Relaxed structures: I41/a SrWO4(001) on Pnma Sb2S3(100)

3 cells of SrWO4(001) on 2 of Sb2S3(100), with [110] along [010]; the film is strained by +0.4% and −2.2% in the plane and +1.0% along its normal. The learned potential PET-MAD placed the film on the substrate, for up to three pairs of terminations. DFT then relaxed up to 6 Å on each side of the interface, with the rest of the substrate held and the rest of the film rigid, and the same atoms of each slab alone.

The interface (84 O, 48 S, 32 Sb, 21 Sr and 21 W atoms), relaxed in r2SCAN+rVV10:
206
Lattice="-7.6777 0 0 -3.8389 -11.2201 0 0 0 57.6" pbc="T T F"
S -10.566 -9.139 6.948
S -6.727 -9.139 6.948
Sb -8.645 -10.792 7.637
Sb -4.806 -10.792 7.637
S -8.645 -6.275 7.689
S -4.806 -6.275 7.689
S -6.722 -1.448 8.764
S -2.883 -1.448 8.764
Sb -6.726 -7.391 8.876
Sb -2.887 -7.391 8.876
Sb -8.642 -3.622 9.625
Sb -4.803 -3.622 9.625
S -8.642 -9.914 9.908
S -4.803 -9.914 9.908
S -6.724 -4.971 10.659
S -2.885 -4.971 10.659
Sb -6.729 -0.419 11
Sb -2.89 -0.419 11
S -4.805 -2.197 11.676
S -0.966 -2.197 11.676
S -6.718 -7.751 12.678
S -2.879 -7.751 12.678
Sb -8.637 -5.997 13.331
Sb -4.799 -5.997 13.331
S -8.637 -10.539 13.602
S -4.799 -10.539 13.602
S -6.718 -4.241 14.451
S -2.879 -4.241 14.451
Sb -10.557 -9.272 14.696
Sb -6.718 -9.272 14.696
Sb -4.799 -1.948 15.351
Sb -0.96 -1.948 15.351
S -8.637 -6.979 15.596
S -4.799 -6.979 15.596
S -6.718 -0.681 16.445
S -2.879 -0.681 16.445
Sb -6.718 -5.224 16.717
Sb -2.879 -5.224 16.717
S -8.637 -3.47 17.369
S -4.799 -3.47 17.369
S -10.557 -9.08 18.4
S -6.718 -9.08 18.4
Sb -8.637 -10.834 19.052
Sb -4.799 -10.834 19.052
S -8.637 -6.291 19.324
S -4.799 -6.291 19.324
S -6.718 -1.369 20.172
S -2.879 -1.369 20.172
Sb -6.718 -7.558 20.417
Sb -2.879 -7.558 20.417
Sb -8.637 -3.662 21.073
Sb -4.799 -3.662 21.073
S -8.637 -9.851 21.318
S -4.799 -9.851 21.318
S -6.718 -4.929 22.166
S -2.879 -4.929 22.166
Sb -6.718 -0.387 22.438
Sb -2.879 -0.387 22.438
S -4.799 -2.14 23.091
S -0.96 -2.14 23.091
S -2.889 -7.86 24.057
S -6.706 -7.848 24.06
Sb -4.791 -6.107 24.705
Sb -8.642 -5.926 24.796
S -8.629 -10.579 25.093
S -4.788 -10.648 25.135
S -6.737 -4.322 25.82
S -2.86 -4.324 25.864
Sb -10.529 -9.16 26.161
Sb -6.74 -9.129 26.172
Sb -4.777 -1.642 26.723
Sb -0.943 -1.524 26.709
S -4.794 -7.184 26.917
S -8.632 -7.135 26.96
S -6.678 -0.624 28.016
S -2.872 -0.626 28.031
Sb -6.715 -5.186 28.129
Sb -2.921 -5.126 28.203
S -4.835 -3.448 28.758
S -8.622 -3.72 28.976
O -10.26 -9.398 30.795
O -7.391 -8.926 30.791
O -6.278 -5.845 30.853
O -3.427 -5.382 30.896
O -7.492 -1.38 30.935
O -2.647 -1.939 30.965
Sr -5.052 -1.751 31.695
Sr -4.983 -9.268 31.78
W -8.818 -9.201 31.8
Sr -8.718 -5.461 31.806
W -4.885 -5.538 31.902
W -1.206 -1.727 31.953
O -8.511 -10.727 32.709
O -9.096 -7.718 32.789
O -5.262 -4.004 32.761
O -4.661 -7.033 32.866
O -8.515 -3.254 32.856
O -1.469 -0.223 32.913
O -3.384 -9.649 33.737
O -2.756 -5.087 33.723
O -6.559 -8.821 33.751
O -7.186 -5.909 33.764
O -3.399 -2.178 33.754
O -6.56 -1.33 33.76
W -10.761 -11.1 34.737
W -6.872 -7.372 34.745
W -3.051 -3.631 34.729
Sr -6.949 -11.1 34.765
Sr -3.02 -7.38 34.772
Sr -6.877 -3.618 34.77
O -9.317 -10.744 35.725
O -8.314 -7.717 35.736
O -5.437 -7.031 35.746
O -4.488 -3.981 35.726
O -1.614 -3.291 35.729
O -0.672 -0.232 35.745
O -6.398 -9.583 36.751
O -3.549 -8.892 36.753
O -2.559 -5.843 36.751
O -7.388 -5.152 36.753
O -6.398 -2.103 36.751
O -3.549 -1.412 36.753
Sr -8.813 -9.24 37.739
Sr -4.974 -5.5 37.739
Sr -1.135 -1.76 37.739
W -4.974 -9.239 37.764
W -8.813 -5.499 37.764
W -4.974 -1.759 37.764
O -4.616 -10.678 38.763
O -5.339 -7.801 38.761
O -8.455 -6.938 38.763
O -1.5 -4.061 38.761
O -4.616 -3.198 38.763
O -5.339 -0.321 38.761
O -7.258 -9.672 39.723
O -10.373 -8.809 39.72
O -3.42 -5.932 39.723
O -6.534 -5.069 39.72
O -7.258 -2.192 39.723
O -2.695 -1.328 39.72
Sr -10.732 -11.11 40.746
W -6.894 -11.111 40.72
Sr -6.893 -7.37 40.746
W -3.055 -7.37 40.72
W -6.894 -3.63 40.72
Sr -3.054 -3.63 40.746
O -5.469 -10.763 41.73
O -4.478 -7.714 41.736
O -9.307 -7.022 41.73
O -8.317 -3.974 41.736
O -5.469 -3.283 41.73
O -4.478 -0.234 41.736
O -10.237 -9.583 42.732
O -7.388 -8.892 42.734
O -6.398 -5.843 42.732
O -3.549 -5.152 42.734
O -2.559 -2.103 42.732
O -7.388 -1.412 42.734
W -8.813 -9.239 43.745
Sr -4.974 -9.24 43.72
Sr -8.813 -5.5 43.72
W -4.974 -5.499 43.745
Sr -4.974 -1.76 43.72
W -1.135 -1.759 43.745
O -8.455 -10.678 44.744
O -9.178 -7.801 44.743
O -4.616 -6.938 44.744
O -5.339 -4.061 44.743
O -8.455 -3.198 44.744
O -1.5 -0.321 44.743
O -3.395 -9.69 45.728
O -6.56 -8.79 45.725
O -7.233 -5.95 45.728
O -2.722 -5.05 45.725
O -3.395 -2.21 45.728
O -6.56 -1.31 45.725
W -10.734 -11.111 46.745
Sr -6.895 -11.11 46.733
W -6.896 -7.371 46.745
Sr -3.056 -7.37 46.733
Sr -6.895 -3.63 46.733
W -3.057 -3.631 46.745
O -9.257 -10.783 47.697
O -8.374 -7.683 47.703
O -5.418 -7.043 47.697
O -4.535 -3.943 47.703
O -1.579 -3.303 47.697
O -0.696 -0.203 47.703
O -6.508 -9.524 48.705
O -3.443 -8.937 48.723
O -2.669 -5.784 48.705
O -7.282 -5.197 48.723
O -6.508 -2.044 48.705
O -3.443 -1.457 48.723
W -4.98 -9.236 49.627
W -8.818 -5.496 49.627
W -4.98 -1.756 49.627
Sr -8.815 -9.237 49.672
Sr -4.976 -5.497 49.672
Sr -1.138 -1.757 49.672
O -4.75 -10.659 50.64
O -5.218 -7.814 50.642
O -8.589 -6.919 50.64
O -9.057 -4.074 50.642
O -4.75 -3.179 50.64
O -5.218 -0.334 50.642

The strained slab of I41/a SrWO4(001) alone (84 O, 21 Sr and 21 W atoms), relaxed in r2SCAN+rVV10:
126
Lattice="-7.6777 0 0 -3.8389 -11.2201 0 0 0 33.6" pbc="T T F"
O -10.238 -9.486 6.91
O -7.388 -8.998 6.91
O -6.399 -5.745 6.91
O -3.55 -5.258 6.91
O -2.56 -2.006 6.91
O -7.388 -1.518 6.91
Sr -4.974 -9.244 7.843
Sr -8.814 -5.504 7.843
Sr -4.974 -1.764 7.843
W -8.813 -9.243 7.921
W -4.975 -5.503 7.922
W -1.135 -1.764 7.922
O -8.508 -10.756 8.858
O -9.117 -7.732 8.861
O -4.67 -7.016 8.858
O -5.278 -3.992 8.861
O -8.508 -3.276 8.859
O -1.439 -0.252 8.861
O -3.381 -9.661 9.81
O -6.566 -8.828 9.81
O -7.22 -5.921 9.81
O -2.727 -5.088 9.81
O -3.381 -2.181 9.81
O -6.566 -1.348 9.81
W -10.731 -11.114 10.798
Sr -6.892 -11.114 10.825
W -6.892 -7.374 10.798
Sr -3.053 -7.374 10.825
Sr -6.892 -3.634 10.825
W -3.053 -3.634 10.798
O -9.292 -10.763 11.791
O -8.33 -7.723 11.793
O -5.453 -7.023 11.791
O -4.491 -3.983 11.794
O -1.614 -3.283 11.791
O -0.652 -0.243 11.793
O -6.395 -9.589 12.814
O -3.547 -8.898 12.816
O -2.556 -5.849 12.814
O -7.386 -5.158 12.816
O -6.395 -2.109 12.814
O -3.547 -1.418 12.816
Sr -8.81 -9.245 13.802
W -4.971 -9.245 13.827
W -8.81 -5.505 13.827
Sr -4.971 -5.505 13.802
W -4.971 -1.765 13.827
Sr -1.133 -1.765 13.802
O -4.614 -10.684 14.826
O -5.336 -7.807 14.825
O -8.452 -6.944 14.826
O -1.497 -4.067 14.825
O -4.614 -3.204 14.826
O -5.336 -0.327 14.825
O -7.256 -9.678 15.786
O -10.37 -8.814 15.784
O -3.417 -5.938 15.786
O -6.531 -5.074 15.784
O -7.256 -2.198 15.786
O -2.692 -1.334 15.784
Sr -10.729 -11.116 16.809
W -6.891 -11.116 16.784
Sr -6.89 -7.376 16.809
W -3.052 -7.376 16.784
W -6.891 -3.636 16.784
Sr -3.051 -3.636 16.809
O -5.466 -10.768 17.793
O -4.475 -7.72 17.799
O -9.305 -7.028 17.793
O -8.314 -3.98 17.799
O -5.466 -3.288 17.793
O -4.475 -0.239 17.799
O -10.234 -9.589 18.795
O -7.386 -8.898 18.797
O -6.395 -5.849 18.795
O -3.547 -5.158 18.797
O -2.556 -2.109 18.795
O -7.386 -1.418 18.797
W -8.81 -9.245 19.808
Sr -4.971 -9.245 19.783
Sr -8.81 -5.505 19.783
W -4.971 -5.505 19.808
Sr -4.971 -1.765 19.783
W -1.133 -1.765 19.808
O -8.452 -10.684 20.807
O -9.175 -7.807 20.806
O -4.614 -6.944 20.807
O -5.336 -4.067 20.806
O -8.452 -3.204 20.807
O -1.497 -0.327 20.806
O -3.392 -9.696 21.791
O -6.558 -8.795 21.788
O -7.231 -5.956 21.791
O -2.719 -5.055 21.788
O -3.392 -2.216 21.791
O -6.558 -1.315 21.788
W -10.732 -11.116 22.808
Sr -6.893 -11.116 22.796
W -6.893 -7.376 22.808
Sr -3.054 -7.376 22.796
Sr -6.893 -3.636 22.796
W -3.054 -3.636 22.808
O -9.254 -10.789 23.761
O -8.371 -7.689 23.766
O -5.415 -7.049 23.761
O -4.533 -3.949 23.766
O -1.576 -3.309 23.761
O -0.694 -0.209 23.766
O -6.505 -9.53 24.768
O -3.44 -8.942 24.786
O -2.667 -5.79 24.768
O -7.279 -5.202 24.786
O -6.505 -2.05 24.768
O -3.44 -1.462 24.786
Sr -8.813 -9.242 25.735
W -4.977 -9.241 25.69
W -8.816 -5.501 25.69
Sr -4.974 -5.502 25.735
W -4.977 -1.761 25.69
Sr -1.135 -1.762 25.735
O -4.748 -10.665 26.704
O -5.216 -7.82 26.705
O -8.587 -6.925 26.704
O -9.054 -4.08 26.705
O -4.748 -3.185 26.704
O -5.216 -0.34 26.705
